Relaxed structures from a DFT study of Mg on C's site next to interstitial C in C (Fd-3m)

They can include metastable forms, forms that only their symmetry keeps from distorting, and reference structures, such as a clean host or a free molecule. Many lattices were held, and may come from another functional. Learned potentials proposed many of the starting structures, and made any amorphous part.

A supercell with the defect (216 C and 1 Mg atoms, charge -2), relaxed in r2SCAN:
217
Lattice="0 0 10.6793 0 -10.6793 0 10.6793 0 0" pbc="T T T"
C 1.736 -4.406 0.143
C 4.111 -6.781 0.321
C 0.441 -10.247 0.445
C 4 -10.241 0.439
C 2.224 -8.454 0.446
C 5.802 -8.471 0.448
C 9.341 -8.459 0.446
C 7.571 -6.67 0.439
C 5.785 -4.894 0.446
C 9.388 -4.86 0.419
C 7.578 -3.111 0.444
C 2.19 -1.379 0.419
C 5.789 -1.331 0.445
C 7.574 -10.243 0.451
C 0.434 -6.667 0.45
C 3.997 -3.103 0.45
C 9.366 -1.356 0.474
Mg 2.901 -5.57 1.147
C 0.413 -3.079 1.108
C 6.684 -9.353 1.331
C 10.217 -9.362 1.339
C 3.109 -9.346 1.331
C 4.9 -7.57 1.308
C 8.455 -7.56 1.333
C 6.677 -5.779 1.331
C 10.252 -5.768 1.345
C 8.477 -3.98 1.335
C 3.098 -2.242 1.346
C 6.693 -2.208 1.339
C 1.31 -0.467 1.336
C 8.461 -0.451 1.344
C 4.89 -0.445 1.333
C 1.308 -7.586 1.364
C 4.916 -3.978 1.364
C 10.168 -2.158 1.53
C 1.322 -3.991 1.637
C 2.218 -10.246 2.219
C 5.781 -10.232 2.223
C 9.336 -10.234 2.237
C 0.415 -8.482 2.218
C 7.562 -8.451 2.223
C 3.996 -8.448 2.216
C 5.778 -6.665 2.216
C 9.344 -6.668 2.225
C 7.576 -4.887 2.218
C 5.812 -3.085 2.218
C 3.998 -1.335 2.225
C 7.565 -1.327 2.237
C 0.449 -4.962 2.35
C 9.287 -3.09 2.313
C 0.42 -1.277 2.314
C 2.092 -6.79 2.351
C 4.12 -4.762 2.351
C 2.292 -3.119 2.35
C 1.327 -9.352 3.117
C 4.888 -9.337 3.107
C 8.446 -9.34 3.117
C 3.09 -7.577 3.123
C 6.667 -7.558 3.107
C 10.223 -7.573 3.123
C 4.907 -5.759 3.123
C 8.453 -5.781 3.117
C 6.682 -3.997 3.117
C 4.903 -2.213 3.123
C 3.111 -0.443 3.117
C 6.671 -0.437 3.117
C 1.304 -5.859 3.205
C 3.19 -3.974 3.205
C 10.212 -4.017 3.181
C 1.347 -2.203 3.181
C 8.414 -2.219 3.171
C 10.229 -0.404 3.172
C 0.438 -10.214 4.031
C 4.004 -10.23 4.002
C 7.559 -10.229 4.006
C 2.23 -8.477 4.02
C 9.335 -8.455 4.006
C 5.779 -8.449 3.999
C 4.001 -6.671 3.995
C 7.561 -6.674 4.002
C 2.238 -4.908 4.037
C 5.808 -4.9 4.019
C 9.328 -4.902 4.036
C 0.444 -3.114 4.042
C 7.544 -3.108 4.031
C 2.232 -1.319 4.036
C 5.785 -1.325 4.006
C 9.332 -1.323 4.032
C 0.417 -6.702 4.064
C 4.032 -3.087 4.064
C 3.112 -9.351 4.901
C 6.67 -9.34 4.892
C 10.231 -9.335 4.904
C 1.328 -7.588 4.912
C 4.89 -7.56 4.888
C 8.446 -7.567 4.892
C 3.123 -5.793 4.901
C 6.681 -5.782 4.901
C 10.212 -5.804 4.921
C 1.341 -4.011 4.908
C 4.918 -3.998 4.912
C 8.438 -4.006 4.909
C 3.134 -2.203 4.921
C 6.665 -2.222 4.904
C 10.228 -2.219 4.91
C 1.336 -0.429 4.909
C 4.897 -0.437 4.892
C 8.446 -0.436 4.906
C 2.23 -10.227 5.789
C 5.785 -10.23 5.782
C 9.339 -10.227 5.787
C 0.442 -8.465 5.79
C 4.005 -8.454 5.782
C 7.56 -8.455 5.782
C 2.229 -6.69 5.781
C 5.785 -6.675 5.782
C 9.329 -6.686 5.79
C 0.441 -4.906 5.783
C 4.02 -4.898 5.781
C 7.557 -4.9 5.789
C 2.236 -3.11 5.783
C 5.796 -3.111 5.79
C 9.334 -3.114 5.784
C 0.444 -1.325 5.784
C 4.016 -1.32 5.79
C 7.557 -1.33 5.787
C 1.333 -9.339 6.674
C 4.897 -9.342 6.67
C 8.451 -9.345 6.676
C 3.116 -7.568 6.675
C 6.672 -7.567 6.67
C 10.23 -7.588 6.663
C 1.337 -5.804 6.653
C 4.898 -5.786 6.675
C 8.44 -5.794 6.661
C 3.135 -4.007 6.653
C 6.669 -4.003 6.674
C 10.225 -4.011 6.654
C 1.341 -2.215 6.653
C 4.918 -2.22 6.663
C 8.444 -2.222 6.668
C 3.125 -0.43 6.661
C 6.675 -0.441 6.676
C 10.231 -0.435 6.668
C 0.438 -6.71 7.526
C 2.237 -4.906 7.519
C 9.322 -4.911 7.524
C 0.444 -3.113 7.519
C 4.04 -3.108 7.526
C 2.241 -1.312 7.524
C 9.339 -1.329 7.544
C 0.447 -10.222 7.551
C 4.009 -10.235 7.555
C 7.565 -10.234 7.566
C 2.227 -8.456 7.565
C 5.786 -8.456 7.559
C 9.342 -8.463 7.565
C 4.008 -6.678 7.561
C 7.565 -6.678 7.555
C 5.787 -4.897 7.565
C 7.552 -3.117 7.551
C 5.794 -1.332 7.565
C 3.12 -9.357 8.44
C 4.899 -7.569 8.445
C 3.112 -5.782 8.444
C 6.687 -5.79 8.44
C 10.206 -5.843 8.362
C 1.348 -4.018 8.351
C 8.432 -4.006 8.417
C 3.173 -2.196 8.361
C 10.227 -2.217 8.403
C 1.336 -0.423 8.416
C 6.675 -9.345 8.454
C 10.236 -9.348 8.457
C 1.332 -7.566 8.452
C 8.449 -7.575 8.45
C 4.896 -4.001 8.452
C 6.678 -2.226 8.457
C 4.905 -0.44 8.45
C 8.457 -0.448 8.454
C 0.38 -4.979 9.167
C 2.309 -3.05 9.166
C 2.224 -10.237 9.335
C 5.791 -10.236 9.342
C 9.35 -10.247 9.349
C 0.446 -8.456 9.347
C 3.999 -8.478 9.317
C 7.566 -8.461 9.342
C 2.227 -6.661 9.342
C 5.809 -6.669 9.317
C 9.338 -6.688 9.326
C 3.991 -4.897 9.341
C 7.567 -4.894 9.335
C 5.787 -3.116 9.347
C 9.326 -3.121 9.267
C 0.452 -1.316 9.267
C 4.018 -1.329 9.326
C 7.577 -1.341 9.349
C 10.21 -4.074 9.988
C 1.404 -2.2 9.988
C 4.896 -9.352 10.229
C 8.457 -9.352 10.235
C 1.336 -9.347 10.236
C 3.14 -7.583 10.21
C 6.682 -7.566 10.229
C 10.23 -7.565 10.233
C 1.253 -5.753 10.176
C 4.913 -5.81 10.21
C 8.465 -5.779 10.226
C 6.678 -4.006 10.236
C 3.083 -3.922 10.176
C 4.895 -2.22 10.233
C 8.477 -2.241 10.235
C 3.109 -0.455 10.226
C 10.25 -0.467 10.235
C 6.682 -0.448 10.235
C 0.684 -3.354 10.517

A supercell with the defect (215 C and 1 Mg atoms, charge -2), relaxed in r2SCAN:
216
Lattice="0 0 10.6793 0 -10.6793 0 10.6793 0 0" pbc="T T T"
C 0.447 -10.232 0.443
C 4.005 -10.234 0.444
C 7.563 -10.236 0.442
C 2.224 -8.453 0.446
C 5.783 -8.456 0.443
C 9.341 -8.472 0.427
C 0.443 -6.672 0.446
C 4.003 -6.676 0.443
C 7.559 -6.68 0.433
C 2.243 -4.891 0.427
C 5.767 -4.898 0.426
C 9.344 -4.895 0.444
C 0.451 -3.109 0.433
C 4.007 -3.113 0.442
C 7.567 -3.117 0.446
C 2.226 -1.334 0.443
C 5.786 -1.336 0.446
C 9.348 -1.317 0.426
C 3.114 -9.343 1.334
C 6.672 -9.349 1.332
C 10.234 -9.346 1.331
C 1.332 -7.562 1.337
C 4.89 -7.567 1.332
C 8.46 -7.597 1.302
C 3.117 -5.784 1.331
C 6.642 -5.778 1.302
C 10.231 -5.781 1.333
C 1.367 -4.01 1.302
C 4.892 -4.005 1.331
C 8.458 -4.008 1.333
C 3.119 -2.222 1.332
C 6.677 -2.227 1.337
C 10.228 -2.192 1.302
C 1.338 -0.44 1.332
C 4.895 -0.446 1.334
C 8.454 -0.442 1.331
C 2.227 -10.232 2.223
C 5.783 -10.236 2.223
C 9.344 -10.234 2.224
C 0.443 -8.453 2.227
C 4.003 -8.457 2.223
C 7.559 -8.467 2.219
C 2.224 -6.672 2.227
C 5.773 -6.68 2.219
C 9.314 -6.704 2.195
C 0.474 -4.864 2.195
C 4.005 -4.895 2.223
C 7.535 -4.925 2.195
C 2.237 -3.109 2.219
C 5.786 -3.117 2.227
C 9.375 -3.085 2.195
C 0.451 -1.323 2.219
C 4.007 -1.333 2.223
C 7.567 -1.336 2.227
C 8.286 -5.952 2.947
C 10.401 -3.837 2.947
C 4.886 -9.353 3.116
C 1.338 -9.346 3.115
C 8.453 -9.347 3.113
C 3.117 -7.568 3.115
C 6.642 -7.597 3.121
C 10.231 -7.566 3.118
C 1.336 -5.781 3.118
C 4.892 -5.786 3.113
C 3.117 -4.003 3.113
C 6.673 -4.008 3.118
C 1.367 -2.192 3.121
C 4.892 -2.221 3.115
C 8.458 -2.223 3.118
C 3.123 -0.437 3.115
C 6.671 -0.443 3.115
C 10.236 -0.442 3.113
C 0.446 -10.234 4.004
C 4.005 -10.235 4.004
C 7.564 -10.235 4.004
C 2.243 -8.473 4.008
C 5.767 -8.473 4.001
C 9.344 -8.455 4.005
C 0.474 -6.704 4.035
C 4.005 -6.676 4.004
C 7.535 -6.704 3.974
C 2.226 -4.895 4.005
C 5.784 -4.895 4.004
Mg 9.346 -4.896 4.003
C 0.475 -3.085 3.974
C 4.005 -3.114 4.004
C 7.536 -3.086 4.035
C 2.243 -1.317 4.001
C 5.767 -1.317 4.008
C 9.345 -1.334 4.004
C 3.123 -9.353 4.894
C 6.671 -9.347 4.895
C 10.236 -9.347 4.896
C 1.367 -7.597 4.889
C 4.892 -7.568 4.895
C 8.458 -7.566 4.891
C 3.117 -5.786 4.896
C 6.673 -5.781 4.891
C 1.336 -4.008 4.891
C 4.892 -4.003 4.896
C 3.117 -2.221 4.895
C 6.643 -2.193 4.889
C 10.231 -2.223 4.891
C 1.338 -0.442 4.895
C 4.887 -0.437 4.893
C 8.453 -0.442 4.896
C 10.401 -5.952 5.063
C 8.288 -3.838 5.061
C 2.227 -10.236 5.786
C 5.783 -10.233 5.786
C 9.345 -10.235 5.785
C 0.451 -8.467 5.79
C 4.007 -8.457 5.786
C 7.567 -8.454 5.782
C 2.237 -6.68 5.79
C 5.786 -6.672 5.782
C 9.375 -6.705 5.814
C 0.475 -4.925 5.814
C 4.005 -4.895 5.785
C 7.536 -4.865 5.813
C 2.224 -3.117 5.782
C 5.773 -3.109 5.79
C 9.314 -3.086 5.813
C 0.443 -1.336 5.782
C 4.003 -1.333 5.786
C 7.559 -1.323 5.79
C 1.338 -9.349 6.677
C 4.896 -9.344 6.675
C 8.454 -9.347 6.678
C 3.119 -7.567 6.677
C 6.677 -7.562 6.672
C 10.228 -7.597 6.707
C 1.367 -5.779 6.707
C 4.892 -5.785 6.678
C 8.458 -5.782 6.676
C 3.117 -4.005 6.678
C 6.643 -4.011 6.706
C 10.231 -4.008 6.676
C 1.333 -2.227 6.672
C 4.89 -2.222 6.677
C 8.46 -2.193 6.706
C 3.114 -0.446 6.675
C 6.672 -0.44 6.677
C 10.234 -0.443 6.678
C 0.447 -10.236 7.566
C 4.005 -10.235 7.565
C 7.563 -10.233 7.566
C 2.226 -8.456 7.566
C 5.786 -8.454 7.563
C 9.348 -8.473 7.582
C 0.451 -6.68 7.576
C 4.007 -6.676 7.566
C 7.567 -6.672 7.563
C 2.243 -4.898 7.582
C 5.767 -4.891 7.582
C 9.345 -4.895 7.565
C 0.443 -3.117 7.563
C 4.003 -3.113 7.566
C 7.559 -3.109 7.576
C 2.224 -1.336 7.563
C 5.784 -1.334 7.565
C 9.341 -1.317 7.582
C 10.233 -9.353 8.463
C 3.115 -9.345 8.455
C 6.674 -9.344 8.453
C 1.338 -7.567 8.459
C 4.895 -7.565 8.453
C 8.454 -7.568 8.457
C 3.123 -5.784 8.463
C 6.671 -5.785 8.457
C 10.236 -5.786 8.457
C 1.338 -4.005 8.457
C 4.887 -4.006 8.462
C 8.453 -4.003 8.457
C 3.114 -2.224 8.453
C 6.672 -2.222 8.459
C 10.234 -2.221 8.457
C 1.335 -0.446 8.453
C 4.894 -0.445 8.455
C 8.455 -0.437 8.462
C 2.225 -10.234 9.344
C 5.784 -10.235 9.344
C 9.344 -10.235 9.344
C 0.447 -8.457 9.346
C 4.005 -8.455 9.344
C 7.563 -8.457 9.342
C 2.227 -6.676 9.346
C 5.783 -6.676 9.342
C 9.344 -6.676 9.344
C 0.446 -4.895 9.344
C 4.005 -4.895 9.344
C 7.564 -4.895 9.344
C 2.227 -3.113 9.342
C 5.783 -3.113 9.346
C 9.345 -3.114 9.344
C 0.447 -1.333 9.342
C 4.005 -1.335 9.344
C 7.563 -1.333 9.346
C 8.455 -9.353 10.226
C 1.335 -9.343 10.235
C 4.894 -9.345 10.234
C 3.114 -7.565 10.235
C 6.672 -7.567 10.229
C 10.234 -7.568 10.232
C 1.338 -5.784 10.232
C 4.886 -5.784 10.226
C 8.453 -5.786 10.231
C 3.123 -4.006 10.226
C 6.671 -4.005 10.232
C 10.236 -4.003 10.232
C 1.338 -2.222 10.229
C 4.896 -2.224 10.235
C 8.454 -2.221 10.232
C 3.115 -0.444 10.234
C 6.674 -0.446 10.235
C 10.233 -0.437 10.226
